Relaxed structures from a DFT study of SiH2I adsorbed on Si-terminated tetragonal MoSi2(112)

They can include metastable forms and reference structures, such as a clean host or a free molecule. Learned potentials proposed many of the starting structures, and made any amorphous part.

A slab (H2IMo24Si61), relaxed in rev-vdW-DF2 with the first 48 atoms held:
88
Lattice="12.8556 0 0 -3.222 9.6417 0 0 0 25" pbc="T T F"
Si 3.178 3.18 6
Si 9.606 3.18 6
Si -0.039 6.394 6
Si 6.389 6.394 6
Si 3.172 9.608 6
Si 9.6 9.608 6
Si 5.609 2.397 6.673
Si 12.036 2.397 6.673
Si 2.392 5.611 6.673
Si 8.82 5.611 6.673
Si -0.825 8.825 6.673
Si 5.603 8.825 6.673
Mo 1.581 1.583 7.321
Mo 8.009 1.583 7.321
Mo 4.793 4.797 7.321
Mo 11.22 4.797 7.321
Mo 1.576 8.011 7.321
Mo 8.004 8.011 7.321
Si 3.982 0.769 7.968
Si 10.41 0.769 7.968
Si 0.765 3.983 7.968
Si 7.193 3.983 7.968
Si 3.977 7.197 7.968
Si 10.404 7.197 7.968
Si 3.196 3.199 8.641
Si 9.624 3.199 8.641
Si -0.02 6.413 8.641
Si 6.407 6.413 8.641
Si 3.191 9.627 8.641
Si 9.619 9.627 8.641
Mo 5.597 2.385 9.289
Mo 12.024 2.385 9.289
Mo 2.38 5.599 9.289
Mo 8.808 5.599 9.289
Mo -0.836 8.813 9.289
Mo 5.591 8.813 9.289
Si 1.57 1.571 9.937
Si 7.997 1.571 9.937
Si 4.781 4.785 9.937
Si 11.209 4.785 9.937
Si 1.564 7.999 9.937
Si 7.992 7.999 9.937
Si 4 0.787 10.609
Si 10.428 0.787 10.609
Si 0.784 4.001 10.609
Si 7.212 4.001 10.609
Si 3.995 7.215 10.609
Si 10.423 7.215 10.609
Mo 3.199 3.186 11.256
Mo 9.617 3.188 11.262
Mo -0.031 6.409 11.262
Mo 6.401 6.404 11.261
Mo 3.182 9.617 11.263
Mo 9.613 9.621 11.266
Si 5.604 2.406 11.847
Si 2.398 5.615 11.844
Si 8.819 5.618 11.843
Si -0.829 8.834 11.847
Si 5.599 8.83 11.848
Si 12.041 2.4 11.859
Si 1.584 1.584 12.746
Si 8.019 1.568 12.726
Si 4.801 4.783 12.736
Si 11.239 4.776 12.738
Si 1.583 7.993 12.72
Si 8.015 7.995 12.727
Mo 0.808 4.013 13.139
Mo 4.019 0.803 13.171
Mo 10.444 0.801 13.163
Mo 7.24 4.02 13.17
Mo -2.409 7.239 13.172
Mo 4.016 7.234 13.174
Si 9.666 3.13 13.858
Si 3.214 3.15 13.859
Si -0.004 6.334 13.875
Si 6.429 6.355 13.861
Si 3.21 9.567 13.862
Si 9.617 9.589 13.858
Si 5.839 2.287 14.314
Si 2.547 5.527 14.308
Si 9.072 5.488 14.309
Si -0.598 8.706 14.313
Si 5.84 8.719 14.316
Si -0.598 2.289 14.441
Si -0.639 2.446 16.783
I -1.511 4.712 17.348
H 0.735 2.371 17.369
H 11.324 1.462 17.468

A slab (H2IMo24Si61), relaxed in rev-vdW-DF2 with the first 48 atoms held:
88
Lattice="12.8556 0 0 -3.222 9.6417 0 0 0 25" pbc="T T F"
Si 3.178 3.18 6
Si 9.606 3.18 6
Si -0.039 6.394 6
Si 6.389 6.394 6
Si 3.172 9.608 6
Si 9.6 9.608 6
Si 5.609 2.397 6.673
Si 12.036 2.397 6.673
Si 2.392 5.611 6.673
Si 8.82 5.611 6.673
Si -0.825 8.825 6.673
Si 5.603 8.825 6.673
Mo 1.581 1.583 7.321
Mo 8.009 1.583 7.321
Mo 4.793 4.797 7.321
Mo 11.22 4.797 7.321
Mo 1.576 8.011 7.321
Mo 8.004 8.011 7.321
Si 3.982 0.769 7.968
Si 10.41 0.769 7.968
Si 0.765 3.983 7.968
Si 7.193 3.983 7.968
Si 3.977 7.197 7.968
Si 10.404 7.197 7.968
Si 3.196 3.199 8.641
Si 9.624 3.199 8.641
Si -0.02 6.413 8.641
Si 6.407 6.413 8.641
Si 3.191 9.627 8.641
Si 9.619 9.627 8.641
Mo 5.597 2.385 9.289
Mo 12.024 2.385 9.289
Mo 2.38 5.599 9.289
Mo 8.808 5.599 9.289
Mo -0.836 8.813 9.289
Mo 5.591 8.813 9.289
Si 1.57 1.571 9.937
Si 7.997 1.571 9.937
Si 4.781 4.785 9.937
Si 11.209 4.785 9.937
Si 1.564 7.999 9.937
Si 7.992 7.999 9.937
Si 4 0.787 10.609
Si 10.428 0.787 10.609
Si 0.784 4.001 10.609
Si 7.212 4.001 10.609
Si 3.995 7.215 10.609
Si 10.423 7.215 10.609
Mo 3.185 3.196 11.26
Mo 9.618 3.19 11.261
Mo -0.027 6.405 11.263
Mo 6.399 6.403 11.262
Mo 3.193 9.614 11.257
Mo 9.613 9.618 11.267
Si 5.612 2.403 11.843
Si 12.037 2.403 11.847
Si 2.388 5.619 11.845
Si 8.816 5.618 11.848
Si 5.6 8.83 11.848
Si -0.82 8.827 11.859
Si 1.599 1.565 12.738
Si 8.017 1.569 12.726
Si 4.801 4.781 12.727
Si 11.23 4.784 12.727
Si 1.576 8.012 12.749
Si 8.011 7.998 12.735
Mo 4.023 0.801 13.136
Mo 10.452 0.805 13.169
Mo 0.805 4.024 13.176
Mo 7.234 4.019 13.175
Mo -2.416 7.229 13.164
Mo 4.014 7.231 13.165
Si 3.218 3.131 13.864
Si 9.644 3.146 13.858
Si -0.02 6.383 13.853
Si 6.427 6.364 13.861
Si 3.196 9.569 13.873
Si 9.656 9.566 13.865
Si -0.613 2.303 14.316
Si 5.782 2.297 14.304
Si 2.604 5.509 14.314
Si 9.045 5.515 14.317
Si 5.794 8.739 14.32
Si -0.611 8.727 14.44
Si -0.529 8.801 16.783
H 2.142 0.431 17.343
I 1.884 8.732 17.394
H -1.168 7.633 17.463

A slab (H2IMo24Si61), relaxed in rev-vdW-DF2 with the first 48 atoms held:
88
Lattice="12.8556 0 0 -3.222 9.6417 0 0 0 25" pbc="T T F"
Si 3.178 3.18 6
Si 9.606 3.18 6
Si -0.039 6.394 6
Si 6.389 6.394 6
Si 3.172 9.608 6
Si 9.6 9.608 6
Si 5.609 2.397 6.673
Si 12.036 2.397 6.673
Si 2.392 5.611 6.673
Si 8.82 5.611 6.673
Si -0.825 8.825 6.673
Si 5.603 8.825 6.673
Mo 1.581 1.583 7.321
Mo 8.009 1.583 7.321
Mo 4.793 4.797 7.321
Mo 11.22 4.797 7.321
Mo 1.576 8.011 7.321
Mo 8.004 8.011 7.321
Si 3.982 0.769 7.968
Si 10.41 0.769 7.968
Si 0.765 3.983 7.968
Si 7.193 3.983 7.968
Si 3.977 7.197 7.968
Si 10.404 7.197 7.968
Si 3.196 3.199 8.641
Si 9.624 3.199 8.641
Si -0.02 6.413 8.641
Si 6.407 6.413 8.641
Si 3.191 9.627 8.641
Si 9.619 9.627 8.641
Mo 5.597 2.385 9.289
Mo 12.024 2.385 9.289
Mo 2.38 5.599 9.289
Mo 8.808 5.599 9.289
Mo -0.836 8.813 9.289
Mo 5.591 8.813 9.289
Si 1.57 1.571 9.937
Si 7.997 1.571 9.937
Si 4.781 4.785 9.937
Si 11.209 4.785 9.937
Si 1.564 7.999 9.937
Si 7.992 7.999 9.937
Si 4 0.787 10.609
Si 10.428 0.787 10.609
Si 0.784 4.001 10.609
Si 7.212 4.001 10.609
Si 3.995 7.215 10.609
Si 10.423 7.215 10.609
Mo 3.198 3.187 11.257
Mo 9.618 3.191 11.266
Mo -0.032 6.41 11.259
Mo 6.401 6.404 11.262
Mo 3.183 9.617 11.262
Mo 9.612 9.619 11.264
Si 5.606 2.402 11.848
Si 2.396 5.617 11.843
Si 8.821 5.617 11.847
Si -0.828 8.833 11.845
Si 5.599 8.832 11.848
Si 12.041 2.4 11.859
Si 1.581 1.584 12.749
Si 8.017 1.571 12.735
Si 4.801 4.782 12.727
Si 11.239 4.779 12.737
Si 1.584 7.995 12.726
Si 8.014 7.997 12.727
Mo 0.806 4.015 13.136
Mo 4.019 0.804 13.165
Mo 10.445 0.801 13.165
Mo 7.236 4.019 13.169
Mo -2.41 7.238 13.176
Mo 4.017 7.234 13.175
Si 3.201 3.142 13.874
Si 9.662 3.139 13.865
Si 0.002 6.345 13.864
Si 6.427 6.36 13.858
Si 3.21 9.579 13.861
Si 9.619 9.596 13.854
Si 5.799 2.312 14.32
Si 2.565 5.512 14.304
Si 9.026 5.517 14.316
Si -0.613 8.723 14.313
Si 5.828 8.729 14.316
Si -0.606 2.3 14.439
Si -0.524 2.378 16.782
H -1.073 3.655 17.335
I 1.889 2.307 17.393
H 11.69 1.215 17.467

A slab (H2IMo24Si61), relaxed in rev-vdW-DF2 with the first 48 atoms held:
88
Lattice="12.8556 0 0 -3.222 9.6417 0 0 0 25" pbc="T T F"
Si 3.178 3.18 6
Si 9.606 3.18 6
Si -0.039 6.394 6
Si 6.389 6.394 6
Si 3.172 9.608 6
Si 9.6 9.608 6
Si 5.609 2.397 6.673
Si 12.036 2.397 6.673
Si 2.392 5.611 6.673
Si 8.82 5.611 6.673
Si -0.825 8.825 6.673
Si 5.603 8.825 6.673
Mo 1.581 1.583 7.321
Mo 8.009 1.583 7.321
Mo 4.793 4.797 7.321
Mo 11.22 4.797 7.321
Mo 1.576 8.011 7.321
Mo 8.004 8.011 7.321
Si 3.982 0.769 7.968
Si 10.41 0.769 7.968
Si 0.765 3.983 7.968
Si 7.193 3.983 7.968
Si 3.977 7.197 7.968
Si 10.404 7.197 7.968
Si 3.196 3.199 8.641
Si 9.624 3.199 8.641
Si -0.02 6.413 8.641
Si 6.407 6.413 8.641
Si 3.191 9.627 8.641
Si 9.619 9.627 8.641
Mo 5.597 2.385 9.289
Mo 12.024 2.385 9.289
Mo 2.38 5.599 9.289
Mo 8.808 5.599 9.289
Mo -0.836 8.813 9.289
Mo 5.591 8.813 9.289
Si 1.57 1.571 9.937
Si 7.997 1.571 9.937
Si 4.781 4.785 9.937
Si 11.209 4.785 9.937
Si 1.564 7.999 9.937
Si 7.992 7.999 9.937
Si 4 0.787 10.609
Si 10.428 0.787 10.609
Si 0.784 4.001 10.609
Si 7.212 4.001 10.609
Si 3.995 7.215 10.609
Si 10.423 7.215 10.609
Mo 3.187 3.19 11.264
Mo 9.618 3.19 11.26
Mo -0.02 6.401 11.256
Mo 6.401 6.405 11.265
Mo 3.185 9.618 11.263
Mo 9.609 9.622 11.259
Si 5.604 2.405 11.846
Si 12.032 2.405 11.846
Si 2.387 5.619 11.847
Si -0.82 8.831 11.844
Si 5.604 8.83 11.847
Si 8.826 5.612 11.861
Si 1.587 1.567 12.728
Si 8.023 1.569 12.721
Si 4.803 4.784 12.73
Si 11.217 4.795 12.749
Si 1.585 7.997 12.733
Si 8.024 7.993 12.733
Mo -2.411 7.228 13.147
Mo 4.024 0.806 13.175
Mo 10.452 0.809 13.172
Mo 0.8 4.018 13.169
Mo 7.231 4.017 13.157
Mo 4.021 7.234 13.168
Si 3.215 3.142 13.864
Si 9.616 3.153 13.861
Si 6.449 6.346 13.865
Si -0.005 6.361 13.858
Si 3.214 9.569 13.863
Si 9.64 9.562 13.862
Si -0.617 2.299 14.316
Si 5.859 2.289 14.31
Si 2.612 5.506 14.315
Si -0.656 8.734 14.306
Si 5.826 8.719 14.316
Si 9.043 5.492 14.444
Si 9.13 5.373 16.792
H 10.493 5.718 17.3
I 8.717 3.014 17.474
H 8.119 6.229 17.487

A slab (H2IMo24Si61), relaxed in rev-vdW-DF2 with the first 48 atoms held:
88
Lattice="12.8556 0 0 -3.222 9.6417 0 0 0 25" pbc="T T F"
Si 3.178 3.18 6
Si 9.606 3.18 6
Si -0.039 6.394 6
Si 6.389 6.394 6
Si 3.172 9.608 6
Si 9.6 9.608 6
Si 5.609 2.397 6.673
Si 12.036 2.397 6.673
Si 2.392 5.611 6.673
Si 8.82 5.611 6.673
Si -0.825 8.825 6.673
Si 5.603 8.825 6.673
Mo 1.581 1.583 7.321
Mo 8.009 1.583 7.321
Mo 4.793 4.797 7.321
Mo 11.22 4.797 7.321
Mo 1.576 8.011 7.321
Mo 8.004 8.011 7.321
Si 3.982 0.769 7.968
Si 10.41 0.769 7.968
Si 0.765 3.983 7.968
Si 7.193 3.983 7.968
Si 3.977 7.197 7.968
Si 10.404 7.197 7.968
Si 3.196 3.199 8.641
Si 9.624 3.199 8.641
Si -0.02 6.413 8.641
Si 6.407 6.413 8.641
Si 3.191 9.627 8.641
Si 9.619 9.627 8.641
Mo 5.597 2.385 9.289
Mo 12.024 2.385 9.289
Mo 2.38 5.599 9.289
Mo 8.808 5.599 9.289
Mo -0.836 8.813 9.289
Mo 5.591 8.813 9.289
Si 1.57 1.571 9.937
Si 7.997 1.571 9.937
Si 4.781 4.785 9.937
Si 11.209 4.785 9.937
Si 1.564 7.999 9.937
Si 7.992 7.999 9.937
Si 4 0.787 10.609
Si 10.428 0.787 10.609
Si 0.784 4.001 10.609
Si 7.212 4.001 10.609
Si 3.995 7.215 10.609
Si 10.423 7.215 10.609
Mo 3.191 3.19 11.26
Mo 9.615 3.19 11.264
Mo -0.026 6.405 11.265
Mo 6.408 6.401 11.257
Mo 3.181 9.622 11.259
Mo 9.613 9.618 11.263
Si 5.605 2.405 11.846
Si 12.031 2.405 11.846
Si 8.815 5.619 11.847
Si -0.823 8.83 11.847
Si 5.608 8.831 11.844
Si 2.398 5.612 11.861
Si 1.595 1.569 12.722
Si 8.015 1.567 12.727
Si 4.789 4.795 12.748
Si 11.231 4.784 12.729
Si 1.596 7.993 12.732
Si 8.013 7.997 12.733
Mo 4.017 7.228 13.147
Mo 4.025 0.808 13.172
Mo 10.451 0.807 13.175
Mo 0.802 4.017 13.157
Mo 7.228 4.018 13.169
Mo -2.407 7.234 13.168
Si 9.643 3.142 13.864
Si 3.189 3.154 13.861
Si 0.021 6.346 13.865
Si 6.423 6.361 13.859
Si 3.212 9.563 13.862
Si 9.642 9.569 13.863
Si -0.569 2.289 14.31
Si 5.81 2.299 14.316
Si 9.039 5.507 14.315
Si -0.601 8.718 14.316
Si 5.771 8.734 14.306
Si 2.614 5.493 14.445
Si 2.69 5.372 16.794
H 4.051 5.72 17.308
I 2.28 3.011 17.47
H 1.673 6.224 17.485
